Relaxed structures from a DFT study of Cu on Hf's site in HfO2 (P21/c)

They can include metastable forms and reference structures, such as a clean host or a free molecule. Learned potentials proposed many of the starting structures, and made any amorphous part.

A periodic cell (CuHf47O96, charge -1, net moment 2 μB), relaxed in HSE06:
144
Lattice="-4.2463 10.3485 -5.2284 4.2463 10.3485 5.2284 11.134 -5.1742 -5.2284" pbc="T T T"
Hf 7.74 7.485 -8.899
O 6.061 6.565 -8.116
O 6.679 3.961 -7.755
O 6.682 9.112 -7.723
O 8.523 1.716 -7.045
O 8.444 6.817 -7.003
O 3.391 6.885 -7.046
Hf 5.168 2.864 -6.768
Hf 5.156 7.924 -6.77
Hf -0.018 7.972 -6.758
Hf 7.339 0.225 -6.314
Hf 2.22 5.394 -6.311
Hf 2.229 10.552 -6.313
Hf 7.334 10.564 -6.316
Cu 7.471 5.327 -6.075
O 9.051 -0.881 -6.026
O 3.926 4.291 -6.014
O 9.089 4.305 -5.994
O -1.195 9.462 -6.026
O 3.93 9.453 -6.016
O 9.044 9.465 -6.014
O 10.914 -3.865 -5.39
O 5.817 6.482 -5.352
O 5.773 1.347 -5.344
O 10.901 1.33 -5.343
O 0.642 6.502 -5.341
O 10.906 6.494 -5.333
O 0.646 11.677 -5.344
O 5.77 11.678 -5.342
O 10.884 11.683 -5.342
O 6.294 3.851 -5.116
O 1.119 9.012 -5.109
O 6.247 9.018 -5.116
O 8.096 0.895 -4.443
O 2.976 6.066 -4.438
O 8.118 6.052 -4.398
O -2.164 11.221 -4.446
O 2.959 11.23 -4.428
O 8.087 11.232 -4.431
Hf 4.714 4.973 -4.171
Hf 4.67 10.129 -4.15
Hf 9.797 -0.225 -4.134
Hf 9.832 4.938 -4.133
Hf -0.457 10.131 -4.141
Hf 9.801 10.138 -4.137
Hf 9.816 15.334 -4.12
Hf 6.911 2.377 -3.708
Hf 12.033 2.362 -3.698
Hf 1.776 7.541 -3.697
Hf 12.029 7.548 -3.7
Hf 6.888 7.551 -3.728
Hf 1.763 12.719 -3.693
Hf 6.915 12.725 -3.689
Hf 12.011 12.761 -3.69
O 8.57 -1.659 -3.396
O 3.499 3.481 -3.411
O 8.626 3.466 -3.395
O -1.625 8.63 -3.414
O 3.483 8.644 -3.398
O 8.614 8.637 -3.417
O -1.67 13.786 -3.373
O 3.477 13.823 -3.405
O 8.601 13.842 -3.405
O 5.337 1.26 -2.734
O 10.455 1.263 -2.729
O 0.202 6.428 -2.727
O 5.328 6.441 -2.736
O 10.461 6.431 -2.727
O 0.196 11.595 -2.724
O 5.332 11.61 -2.732
O 10.458 11.613 -2.728
O 5.323 16.78 -2.728
O 5.789 -1.254 -2.496
O 0.68 3.918 -2.496
O 5.813 3.925 -2.5
O 10.943 3.912 -2.494
O 0.683 9.089 -2.494
O 5.809 9.094 -2.507
O 10.928 9.095 -2.495
O 0.652 14.245 -2.487
O 5.798 14.271 -2.495
O 2.535 1.703 -1.835
O 7.651 1.703 -1.816
O 12.774 1.705 -1.816
O 2.522 6.871 -1.811
O 7.648 6.872 -1.838
O 12.776 6.883 -1.82
O 2.522 12.05 -1.82
O 7.666 12.066 -1.821
O 2.513 17.22 -1.822
Hf -0.888 2.802 -1.525
Hf 4.24 2.803 -1.535
Hf 9.361 2.801 -1.521
Hf -0.907 7.984 -1.527
Hf 4.237 7.975 -1.526
Hf 9.355 7.975 -1.532
Hf -0.968 13.1 -1.511
Hf 4.231 13.155 -1.528
Hf 1.341 0.215 -1.102
Hf 1.33 5.38 -1.078
Hf 6.46 5.393 -1.088
Hf 11.592 5.392 -1.078
Hf 1.334 10.562 -1.089
Hf 6.475 10.581 -1.102
Hf 1.313 15.729 -1.081
O 3.037 4.272 -0.775
O 8.167 4.29 -0.79
O 13.298 4.294 -0.796
O 3.049 9.467 -0.796
O 8.173 9.466 -0.799
O 3.035 14.639 -0.793
O 4.883 6.497 -0.113
O 9.999 6.509 -0.12
O 4.896 11.682 -0.126
O 0.223 3.825 0.123
O 5.36 3.842 0.122
O 10.484 3.844 0.118
O 0.255 9.01 0.12
O 5.367 9.014 0.108
O 10.486 9.025 0.115
O 0.222 14.185 0.123
O 5.357 14.198 0.117
O 0.245 19.368 0.095
O 2.075 6.034 0.809
O 7.208 6.06 0.788
O 12.306 6.054 0.788
O 2.086 11.23 0.795
O 7.209 11.233 0.787
O 2.064 16.406 0.797
Hf 3.777 4.925 1.11
Hf 8.92 4.961 1.087
Hf 3.8 10.134 1.08
Hf 8.92 10.138 1.085
Hf 3.777 15.317 1.087
Hf 6.013 7.539 1.526
Hf 11.15 7.553 1.532
Hf 6.033 12.732 1.52
O 2.612 8.637 1.814
O 7.726 8.644 1.816
O 2.607 13.817 1.82
O 4.444 6.418 2.5
O 4.461 11.609 2.478
O 4.924 9.089 2.72
Hf 3.349 7.985 3.706

A periodic cell (CuHf47O96, charge -2, net moment 1 μB), relaxed in HSE06:
144
Lattice="-4.2463 10.3485 -5.2284 4.2463 10.3485 5.2284 11.134 -5.1742 -5.2284" pbc="T T T"
Hf 7.774 7.544 -8.922
O 6.211 6.406 -7.955
O 6.691 3.905 -7.727
O 6.689 9.029 -7.708
O 8.516 1.723 -7.035
O 3.395 6.872 -7.048
O 8.524 6.892 -7.047
Hf -0.002 7.985 -6.765
Hf 5.123 2.797 -6.745
Hf 5.115 7.967 -6.749
Hf 7.342 0.218 -6.307
Hf 2.211 5.385 -6.319
Hf 7.355 5.382 -6.309
Hf 2.227 10.585 -6.322
Hf 7.316 10.595 -6.346
O 9.093 4.344 -6.091
O 9.056 -0.879 -6.045
O 3.918 4.283 -6.023
O -1.19 9.484 -6.036
O 3.93 9.467 -6.029
O 9.054 9.477 -6.032
O 10.882 1.329 -5.37
O 10.892 -3.841 -5.342
O 5.776 1.327 -5.345
O 0.64 6.5 -5.35
O 5.759 6.496 -5.346
O 10.914 6.523 -5.347
O 5.783 11.616 -5.3
O 0.638 11.681 -5.333
O 10.908 11.687 -5.344
O 6.238 3.847 -5.12
O 1.115 9.009 -5.125
O 6.245 9 -5.111
O 8.08 0.838 -4.41
O 2.956 6.044 -4.436
O 8.09 6.076 -4.441
O -2.171 11.217 -4.424
O 2.949 11.212 -4.409
O 8.105 11.252 -4.445
Hf 9.819 -0.219 -4.128
Hf 9.818 4.923 -4.12
Hf 4.683 4.951 -4.145
Hf -0.448 10.131 -4.149
Hf 4.686 10.135 -4.143
Hf 9.792 10.14 -4.15
Hf 9.784 15.304 -4.146
Hf 11.974 2.394 -3.666
Hf 1.777 7.543 -3.712
Hf 6.906 7.543 -3.708
Hf 12.011 7.534 -3.696
Hf 1.767 12.721 -3.7
Hf 6.897 12.717 -3.711
Hf 12.023 12.724 -3.701
Hf 7.012 2.408 -3.647
O 8.621 3.494 -3.562
O 8.626 -1.731 -3.415
O 3.48 3.469 -3.408
O -1.627 8.619 -3.44
O 3.493 8.623 -3.422
O 8.607 8.662 -3.407
O -1.637 13.811 -3.418
O 3.486 13.808 -3.417
O 8.616 13.812 -3.406
O 10.58 1.136 -2.788
O 5.315 1.256 -2.714
O 0.206 6.429 -2.741
O 5.323 6.44 -2.741
O 10.411 6.466 -2.725
O 0.199 11.602 -2.73
O 5.322 11.613 -2.715
O 10.454 11.605 -2.732
O 5.327 16.787 -2.732
O 11.114 4.024 -2.64
O 5.818 -1.25 -2.507
O 0.664 3.915 -2.495
O 5.794 3.936 -2.502
O 0.688 9.096 -2.528
O 5.798 9.108 -2.497
O 10.933 9.1 -2.499
O 0.677 14.267 -2.495
O 5.796 14.268 -2.489
O 2.512 1.718 -1.808
O 12.802 1.715 -1.809
O 7.602 1.759 -1.755
O 2.516 6.886 -1.825
O 7.619 6.928 -1.805
O 12.753 6.864 -1.821
O 2.511 12.069 -1.812
O 7.646 12.056 -1.816
O 2.519 17.247 -1.803
Hf -0.918 2.791 -1.529
Hf 4.247 2.801 -1.534
Hf -0.888 7.984 -1.537
Hf 4.234 7.976 -1.534
Hf 9.36 7.98 -1.525
Hf 4.233 13.15 -1.528
Hf -0.9 13.159 -1.523
Hf 1.333 0.219 -1.082
Hf 11.535 5.324 -1.126
Hf 1.33 5.398 -1.077
Hf 6.472 5.393 -1.083
Hf 1.324 10.561 -1.091
Hf 6.464 10.569 -1.08
Hf 1.334 15.741 -1.087
Cu 9.073 2.721 -0.965
O 3.048 4.297 -0.805
O 13.309 4.299 -0.803
O 8.158 4.379 -0.794
O 3.059 9.484 -0.815
O 8.179 9.488 -0.792
O 3.052 14.653 -0.802
O 4.879 6.517 -0.113
O 10.007 6.508 -0.115
O 4.891 11.687 -0.11
O 0.248 9.003 0.048
O 0.241 3.839 0.118
O 5.357 3.845 0.116
O 10.482 3.838 0.136
O 5.369 9.024 0.115
O 10.495 9.014 0.112
O 0.237 14.201 0.117
O 5.359 14.191 0.122
O 0.243 19.371 0.117
O 12.323 6.036 0.798
O 2.082 6.059 0.783
O 7.189 6.069 0.82
O 2.077 11.219 0.794
O 7.205 11.233 0.807
O 2.073 16.388 0.809
Hf 3.778 4.973 1.077
Hf 8.91 4.967 1.068
Hf 3.784 10.125 1.085
Hf 8.942 10.155 1.092
Hf 3.789 15.303 1.092
Hf 11.156 7.534 1.515
Hf 6.018 7.56 1.532
Hf 6.015 12.722 1.536
O 2.657 8.605 1.794
O 7.742 8.65 1.816
O 2.605 13.798 1.806
O 4.463 6.427 2.502
O 4.444 11.6 2.501
O 4.943 9.102 2.735
Hf 3.352 7.981 3.692

A periodic cell (CuHf47O96, charge -3), relaxed in HSE06:
144
Lattice="-4.2463 10.3485 -5.2284 4.2463 10.3485 5.2284 11.134 -5.1742 -5.2284" pbc="T T T"
Hf 7.776 7.55 -8.932
O 6.222 6.424 -7.955
O 6.683 3.919 -7.725
O 6.706 9.102 -7.723
O 8.51 1.716 -7.037
O 3.433 6.897 -7.035
O 8.518 6.898 -7.027
Hf 5.117 7.985 -6.762
Hf 5.109 2.813 -6.748
Hf 7.328 0.209 -6.316
Hf 2.189 5.436 -6.325
Hf 7.339 5.389 -6.314
Cu -0.359 7.804 -6.257
Hf 2.158 10.488 -6.335
Hf 7.342 10.567 -6.31
O 9.064 -0.869 -6.042
O 3.931 4.308 -6.031
O 9.053 4.304 -6.021
O 3.958 9.487 -6.036
O 9.066 9.485 -6.041
O -1.172 9.603 -6.027
O 10.888 6.487 -5.352
O 10.886 -3.835 -5.34
O 5.786 1.348 -5.343
O 10.886 1.337 -5.331
O 5.79 6.516 -5.345
O 0.645 11.714 -5.34
O 5.781 11.688 -5.341
O 10.879 11.675 -5.329
O 0.712 6.431 -5.23
O 6.25 3.85 -5.112
O 6.26 9.024 -5.11
O 1.283 9.157 -4.959
O 8.084 0.866 -4.434
O 8.08 6.038 -4.416
O 3.027 6.11 -4.445
O -2.185 11.243 -4.397
O 8.081 11.21 -4.414
O 3.012 11.28 -4.447
Hf -0.445 10.102 -4.191
Hf 9.791 15.32 -4.157
Hf 9.792 -0.227 -4.144
Hf 4.669 4.969 -4.149
Hf 9.794 4.953 -4.13
Hf 4.664 10.139 -4.148
Hf 9.804 10.128 -4.145
Hf 6.881 2.351 -3.69
Hf 12.016 2.375 -3.687
Hf 12.037 7.54 -3.707
Hf 1.769 7.565 -3.714
Hf 6.898 7.551 -3.699
Hf 1.783 12.708 -3.717
Hf 6.896 12.723 -3.687
Hf 12.026 12.715 -3.702
O 8.669 -1.748 -3.436
O 8.611 3.446 -3.424
O 3.481 3.493 -3.412
O -1.653 8.638 -3.401
O 3.519 8.647 -3.392
O 8.633 8.612 -3.443
O -1.64 13.818 -3.414
O 3.489 13.818 -3.396
O 8.621 13.809 -3.418
O 5.464 16.65 -2.787
O 10.446 1.248 -2.727
O 5.275 1.294 -2.723
O 0.183 6.444 -2.693
O 5.339 6.43 -2.727
O 10.463 6.429 -2.738
O 0.206 11.6 -2.735
O 5.338 11.581 -2.722
O 10.448 11.6 -2.727
O 5.997 -1.144 -2.643
O 0.672 3.94 -2.502
O 5.809 3.923 -2.5
O 10.911 3.916 -2.486
O 0.658 9.072 -2.455
O 5.832 9.08 -2.494
O 10.943 9.095 -2.523
O 5.811 14.202 -2.471
O 0.68 14.258 -2.509
O 2.371 17.169 -1.861
O 7.63 1.691 -1.83
O 12.747 1.732 -1.798
O 2.486 1.773 -1.802
O 2.524 6.883 -1.818
O 7.645 6.897 -1.81
O 12.773 6.882 -1.821
O 2.519 12.038 -1.824
O 7.645 12.075 -1.812
Hf -0.887 2.799 -1.537
Hf 4.235 2.81 -1.524
Hf 9.331 2.785 -1.527
Hf -0.901 7.974 -1.519
Hf 4.245 7.979 -1.518
Hf 9.367 7.985 -1.533
Hf -0.889 13.143 -1.539
Hf 4.232 13.149 -1.515
Hf 1.38 0.207 -1.074
Hf 1.33 5.405 -1.087
Hf 6.465 5.391 -1.08
Hf 11.585 5.396 -1.07
Hf 1.324 10.556 -1.095
Hf 6.476 10.558 -1.078
Hf 1.315 15.731 -1.098
O 8.225 9.534 -0.877
O 3.048 4.321 -0.801
O 8.178 4.288 -0.818
O 13.301 4.295 -0.802
O 3.027 9.452 -0.79
O 3.042 14.631 -0.783
O 4.9 6.506 -0.115
O 10.007 6.506 -0.14
O 4.876 11.672 -0.117
O 0.241 3.847 0.11
O 10.495 3.842 0.126
O 5.368 3.855 0.113
O 0.225 9.015 0.137
O 5.344 9.034 0.096
O 10.5 9.001 0.051
O 0.213 14.157 0.113
O 5.367 14.171 0.117
O 0.238 19.36 0.112
O 7.217 6.017 0.784
O 2.058 6.057 0.801
O 12.339 6.057 0.787
O 2.075 11.222 0.789
O 7.207 11.249 0.792
O 2.053 16.375 0.82
Hf 3.796 4.977 1.089
Hf 8.939 4.956 1.104
Hf 3.802 10.126 1.085
Hf 8.933 10.09 1.117
Hf 3.811 15.33 1.082
Hf 6.023 12.72 1.521
Hf 6.117 7.558 1.564
Hf 11.092 7.569 1.571
O 7.725 8.654 1.613
O 2.586 8.654 1.824
O 2.612 13.797 1.812
O 4.322 6.417 2.497
O 4.444 11.615 2.484
O 4.915 9.101 2.722
Hf 3.37 7.967 3.688

A periodic cell (CuHf47O96, charge -1, net moment 2 μB), relaxed in DD-r2SCAN (22% exact exchange):
144
Lattice="-4.2408 10.328 -5.2028 4.2408 10.328 5.2028 11.0645 -5.164 -5.2028" pbc="T T T"
Hf 7.677 7.474 -8.854
O 6.004 6.551 -8.069
O 6.637 3.971 -7.71
O 6.635 9.096 -7.69
O 8.45 1.732 -6.995
O 8.369 6.81 -6.952
O 3.342 6.892 -6.995
Hf 5.128 2.858 -6.733
Hf 5.112 7.908 -6.734
Hf -0.035 7.954 -6.724
Hf 7.285 0.223 -6.284
Hf 2.19 5.382 -6.28
Hf 2.2 10.53 -6.282
Hf 7.279 10.541 -6.285
O 9.005 -0.858 -6.014
O 3.903 4.302 -6.001
O 9.031 4.311 -5.98
Cu 7.412 5.31 -6.049
O -1.192 9.463 -6.013
O 3.908 9.455 -6.002
O 8.995 9.464 -6.001
O 10.841 -3.854 -5.359
O 10.827 1.331 -5.312
O 5.724 1.35 -5.313
O 0.619 6.493 -5.309
O 5.772 6.467 -5.331
O 10.831 6.483 -5.303
O 0.623 11.658 -5.313
O 5.722 11.658 -5.31
O 10.811 11.663 -5.312
O 6.263 3.848 -5.098
O 1.106 8.994 -5.089
O 6.208 8.998 -5.095
O 8.032 0.877 -4.406
O 2.939 6.038 -4.401
O 8.047 6.014 -4.367
O -2.175 11.185 -4.412
O 2.92 11.19 -4.389
O 8.023 11.19 -4.391
Hf 4.683 4.968 -4.153
Hf 9.741 -0.22 -4.114
Hf 9.771 4.934 -4.114
Hf -0.463 10.117 -4.121
Hf 4.639 10.113 -4.128
Hf 9.745 10.123 -4.117
Hf 9.759 15.31 -4.099
Hf 6.867 2.378 -3.69
Hf 11.962 2.363 -3.68
Hf 1.756 7.531 -3.678
Hf 6.848 7.536 -3.714
Hf 11.958 7.537 -3.683
Hf 1.743 12.7 -3.675
Hf 6.873 12.705 -3.671
Hf 11.943 12.741 -3.671
O 8.531 -1.67 -3.396
O 8.589 3.441 -3.393
O 3.487 3.458 -3.412
O -1.613 8.598 -3.413
O 3.471 8.61 -3.398
O 8.579 8.6 -3.419
O -1.66 13.743 -3.371
O 3.465 13.779 -3.405
O 8.572 13.794 -3.407
O 5.299 1.257 -2.716
O 10.391 1.259 -2.71
O 0.188 6.415 -2.708
O 5.291 6.428 -2.721
O 10.396 6.418 -2.709
O 0.182 11.572 -2.705
O 5.294 11.587 -2.713
O 10.396 11.594 -2.711
O 5.283 16.746 -2.71
O 5.76 -1.248 -2.489
O 0.677 3.914 -2.489
O 5.785 3.921 -2.494
O 10.89 3.908 -2.486
O 0.68 9.074 -2.487
O 5.781 9.079 -2.5
O 10.874 9.082 -2.488
O 0.648 14.22 -2.48
O 5.772 14.246 -2.488
O 2.506 1.719 -1.812
O 7.597 1.72 -1.79
O 12.694 1.722 -1.791
O 2.493 6.876 -1.786
O 7.594 6.878 -1.813
O 12.696 6.891 -1.794
O 2.492 12.047 -1.794
O 7.613 12.063 -1.796
O 2.483 17.206 -1.797
Hf -0.885 2.794 -1.518
Hf 4.218 2.796 -1.528
Hf 9.314 2.793 -1.512
Hf -0.905 7.968 -1.517
Hf 4.216 7.958 -1.519
Hf 9.309 7.958 -1.524
Hf -0.97 13.069 -1.504
Hf 4.209 13.128 -1.52
Hf 1.332 0.214 -1.098
Hf 1.319 5.368 -1.073
Hf 6.425 5.381 -1.084
Hf 11.532 5.38 -1.074
Hf 1.325 10.539 -1.084
Hf 6.44 10.558 -1.097
Hf 1.302 15.695 -1.077
O 3.033 4.283 -0.787
O 8.14 4.302 -0.802
O 13.246 4.307 -0.81
O 3.047 9.469 -0.809
O 8.146 9.469 -0.813
O 3.032 14.632 -0.805
O 4.854 6.487 -0.109
O 9.946 6.5 -0.114
O 4.867 11.663 -0.12
O 0.229 3.816 0.118
O 5.342 3.834 0.116
O 10.442 3.836 0.113
O 0.259 8.993 0.114
O 5.349 8.996 0.103
O 10.443 9.008 0.109
O 0.228 14.156 0.117
O 5.338 14.17 0.111
O 0.251 19.33 0.093
O 2.054 6.006 0.822
O 7.164 6.031 0.8
O 12.237 6.025 0.801
O 2.065 11.19 0.808
O 7.164 11.193 0.8
O 2.044 16.359 0.81
Hf 3.764 4.921 1.104
Hf 8.883 4.956 1.082
Hf 3.788 10.118 1.075
Hf 8.883 10.123 1.08
Hf 3.765 15.291 1.082
Hf 5.988 7.529 1.518
Hf 11.099 7.543 1.524
Hf 6.008 12.712 1.511
O 2.619 8.603 1.788
O 7.708 8.61 1.79
O 2.613 13.772 1.793
O 4.424 6.405 2.492
O 4.441 11.586 2.471
O 4.915 9.075 2.702
Hf 3.346 7.968 3.688

A periodic cell (CuHf47O96, charge -2, net moment 1 μB), relaxed in DD-r2SCAN (22% exact exchange):
144
Lattice="-4.2408 10.328 -5.2028 4.2408 10.328 5.2028 11.0645 -5.164 -5.2028" pbc="T T T"
Hf 7.709 7.532 -8.877
O 6.151 6.391 -7.909
O 6.642 3.899 -7.693
O 6.639 9.016 -7.675
O 8.439 1.741 -6.979
O 3.343 6.88 -6.993
O 8.446 6.901 -6.992
Hf 5.079 2.787 -6.71
Hf 5.072 7.947 -6.715
Hf -0.02 7.965 -6.729
Hf 7.286 0.213 -6.275
Hf 2.18 5.371 -6.287
Hf 7.299 5.367 -6.277
Hf 2.2 10.563 -6.292
Hf 7.257 10.57 -6.311
O 9.048 4.36 -6.081
O 9.009 -0.857 -6.032
O 3.896 4.296 -6.011
O -1.189 9.484 -6.023
O 3.908 9.467 -6.016
O 9.006 9.478 -6.018
O 10.818 -3.833 -5.308
O 5.726 1.328 -5.311
O 10.806 1.328 -5.333
O 0.614 6.489 -5.316
O 5.71 6.486 -5.313
O 10.837 6.51 -5.313
O 5.732 11.599 -5.27
O 0.613 11.659 -5.301
O 10.832 11.665 -5.312
O 6.2 3.838 -5.098
O 1.102 8.989 -5.103
O 6.206 8.981 -5.09
O 8.009 0.809 -4.369
O 2.915 6.012 -4.395
O 8.022 6.037 -4.395
O -2.187 11.173 -4.382
O 2.909 11.171 -4.372
O 8.037 11.206 -4.401
Hf 9.758 -0.214 -4.105
Hf 4.649 4.944 -4.123
Hf 9.76 4.916 -4.097
Hf -0.456 10.113 -4.126
Hf 4.652 10.118 -4.122
Hf 9.734 10.122 -4.128
Hf 9.726 15.276 -4.124
Hf 1.756 7.532 -3.692
Hf 6.859 7.531 -3.688
Hf 11.94 7.522 -3.676
Hf 1.747 12.699 -3.682
Hf 6.85 12.695 -3.693
Hf 11.953 12.701 -3.682
Hf 6.965 2.402 -3.632
Hf 11.897 2.39 -3.643
O 8.596 3.448 -3.576
O 8.589 -1.75 -3.416
O 3.467 3.441 -3.408
O -1.614 8.58 -3.439
O 3.48 8.586 -3.422
O 8.57 8.622 -3.407
O -1.624 13.762 -3.418
O 3.473 13.76 -3.418
O 8.579 13.763 -3.406
O 10.504 1.137 -2.761
O 5.275 1.25 -2.695
O 0.19 6.414 -2.719
O 5.284 6.423 -2.72
O 10.348 6.45 -2.705
O 0.183 11.577 -2.71
O 5.282 11.586 -2.696
O 10.39 11.58 -2.712
O 5.286 16.749 -2.712
O 11.047 4.014 -2.62
O 5.788 -1.247 -2.498
O 0.661 3.909 -2.486
O 5.767 3.927 -2.495
O 0.683 9.079 -2.518
O 5.77 9.09 -2.489
O 10.878 9.083 -2.491
O 0.672 14.24 -2.488
O 5.767 14.24 -2.482
O 2.481 1.734 -1.78
O 12.718 1.729 -1.78
O 2.485 6.892 -1.797
O 7.562 6.934 -1.775
O 12.673 6.87 -1.792
O 2.48 12.063 -1.786
O 7.588 12.053 -1.787
O 2.487 17.231 -1.775
O 7.551 1.773 -1.734
Hf -0.915 2.783 -1.519
Hf 4.223 2.792 -1.525
Hf -0.888 7.965 -1.525
Hf 4.211 7.956 -1.524
Hf 9.311 7.96 -1.516
Hf -0.899 13.129 -1.514
Hf 4.209 13.12 -1.519
Hf 1.321 0.214 -1.076
Hf 11.475 5.312 -1.116
Hf 1.318 5.384 -1.07
Hf 6.439 5.375 -1.078
Hf 1.312 10.536 -1.084
Hf 6.427 10.544 -1.074
Hf 1.322 15.706 -1.081
Cu 9.04 2.722 -0.982
O 3.045 4.309 -0.817
O 13.255 4.311 -0.814
O 8.136 4.385 -0.815
O 3.054 9.483 -0.826
O 8.152 9.49 -0.806
O 3.048 14.643 -0.814
O 4.85 6.505 -0.106
O 9.952 6.498 -0.107
O 4.859 11.664 -0.102
O 0.253 8.983 0.049
O 0.245 3.829 0.114
O 5.339 3.835 0.11
O 10.438 3.827 0.129
O 5.348 9.003 0.11
O 10.448 8.993 0.107
O 0.244 14.169 0.113
O 5.34 14.16 0.117
O 0.248 19.329 0.112
O 2.059 6.028 0.799
O 7.142 6.03 0.834
O 12.25 6.003 0.816
O 2.056 11.178 0.808
O 7.157 11.189 0.822
O 2.051 16.335 0.824
Hf 3.764 4.966 1.074
Hf 8.872 4.957 1.062
Hf 3.769 10.106 1.082
Hf 8.902 10.137 1.088
Hf 3.776 15.275 1.088
Hf 5.993 7.545 1.524
Hf 11.103 7.522 1.51
Hf 5.988 12.699 1.53
O 2.656 8.571 1.772
O 7.723 8.611 1.79
O 2.612 13.75 1.781
O 4.441 6.412 2.496
O 4.423 11.574 2.496
O 4.931 9.084 2.716
Hf 3.346 7.962 3.676

A periodic cell (CuHf47O96, charge -3), relaxed in DD-r2SCAN (22% exact exchange):
144
Lattice="-4.2408 10.328 -5.2028 4.2408 10.328 5.2028 11.0645 -5.164 -5.2028" pbc="T T T"
Hf 7.711 7.536 -8.889
O 6.161 6.41 -7.91
O 6.635 3.914 -7.693
O 6.654 9.085 -7.691
O 8.434 1.734 -6.985
O 3.38 6.9 -6.982
O 8.442 6.904 -6.974
Hf 5.066 2.803 -6.715
Hf 5.072 7.965 -6.729
Hf 7.273 0.206 -6.285
Hf 2.155 5.421 -6.29
Hf 7.284 5.375 -6.284
Cu -0.303 7.811 -6.337
Hf 2.129 10.467 -6.302
Hf 7.287 10.542 -6.278
O 9.016 -0.848 -6.03
O 3.91 4.318 -6.017
O 9.006 4.316 -6.008
O 3.934 9.487 -6.021
O 9.017 9.485 -6.028
O -1.164 9.605 -6.023
O 10.811 -3.825 -5.309
O 5.734 1.345 -5.31
O 10.811 1.336 -5.299
O 5.74 6.504 -5.313
O 10.813 6.477 -5.319
O 0.622 11.691 -5.307
O 5.731 11.666 -5.308
O 10.803 11.654 -5.298
O 0.687 6.422 -5.204
O 6.213 3.838 -5.092
O 6.221 9.002 -5.089
O 1.255 9.122 -4.949
O 8.019 0.846 -4.395
O 8.012 6.005 -4.374
O 2.986 6.074 -4.401
O -2.204 11.192 -4.356
O 2.967 11.233 -4.403
O 8.014 11.166 -4.373
Hf -0.455 10.082 -4.173
Hf 9.733 -0.225 -4.122
Hf 9.737 4.947 -4.108
Hf 4.638 4.96 -4.128
Hf 4.631 10.12 -4.125
Hf 9.746 10.11 -4.123
Hf 9.734 15.293 -4.135
Hf 6.837 2.351 -3.671
Hf 11.946 2.372 -3.668
Hf 6.853 7.539 -3.68
Hf 11.966 7.53 -3.689
Hf 1.747 7.55 -3.698
Hf 1.76 12.686 -3.696
Hf 6.851 12.701 -3.669
Hf 11.956 12.693 -3.685
O 8.623 -1.761 -3.433
O 8.575 3.419 -3.423
O 3.47 3.461 -3.414
O -1.64 8.598 -3.404
O 3.504 8.608 -3.393
O 8.595 8.573 -3.441
O -1.627 13.769 -3.416
O 3.478 13.765 -3.399
O 8.584 13.76 -3.419
O 5.411 16.622 -2.761
O 10.382 1.243 -2.706
O 5.238 1.287 -2.703
O 0.168 6.428 -2.675
O 5.3 6.415 -2.707
O 10.396 6.415 -2.717
O 0.19 11.572 -2.717
O 5.298 11.557 -2.702
O 10.384 11.576 -2.707
O 5.956 -1.143 -2.625
O 0.669 3.934 -2.495
O 5.781 3.916 -2.492
O 10.858 3.911 -2.478
O 5.801 9.065 -2.486
O 10.888 9.079 -2.514
O 0.676 14.233 -2.501
O 5.781 14.179 -2.466
O 0.654 9.055 -2.449
O 7.575 1.708 -1.801
O 12.668 1.747 -1.77
O 2.452 1.793 -1.771
O 2.492 6.89 -1.789
O 7.586 6.906 -1.777
O 12.692 6.889 -1.793
O 2.485 12.037 -1.793
O 7.586 12.073 -1.782
O 2.333 17.18 -1.82
Hf -0.884 2.79 -1.53
Hf 4.21 2.8 -1.515
Hf 9.285 2.777 -1.517
Hf -0.899 7.955 -1.511
Hf 4.221 7.959 -1.509
Hf 9.317 7.967 -1.521
Hf -0.886 13.114 -1.53
Hf 4.21 13.119 -1.508
Hf 1.372 0.199 -1.07
Hf 1.319 5.39 -1.082
Hf 6.428 5.376 -1.073
Hf 11.524 5.383 -1.065
Hf 1.312 10.531 -1.089
Hf 6.44 10.533 -1.073
Hf 1.31 15.705 -1.093
O 8.2 9.541 -0.893
O 3.046 4.334 -0.816
O 8.152 4.303 -0.832
O 13.247 4.307 -0.815
O 3.026 9.455 -0.804
O 3.043 14.628 -0.803
O 4.869 6.496 -0.108
O 9.95 6.494 -0.13
O 4.847 11.651 -0.111
O 0.246 3.837 0.105
O 5.347 3.843 0.107
O 10.45 3.832 0.121
O 0.231 8.995 0.131
O 5.327 9.013 0.094
O 10.457 8.982 0.051
O 0.22 14.129 0.107
O 5.348 14.14 0.111
O 0.243 19.32 0.105
O 2.036 6.023 0.817
O 7.16 5.973 0.808
O 12.266 6.026 0.802
O 2.052 11.178 0.805
O 7.158 11.198 0.813
O 2.032 16.322 0.834
Hf 8.898 4.95 1.102
Hf 3.782 4.969 1.084
Hf 3.789 10.109 1.081
Hf 8.895 10.074 1.112
Hf 3.797 15.307 1.074
Hf 5.996 12.699 1.515
Hf 6.09 7.545 1.559
Hf 11.036 7.554 1.566
O 7.727 8.595 1.572
O 2.593 8.615 1.797
O 2.62 13.749 1.783
O 4.307 6.4 2.489
O 4.424 11.589 2.478
O 4.905 9.086 2.701
Hf 3.366 7.949 3.672
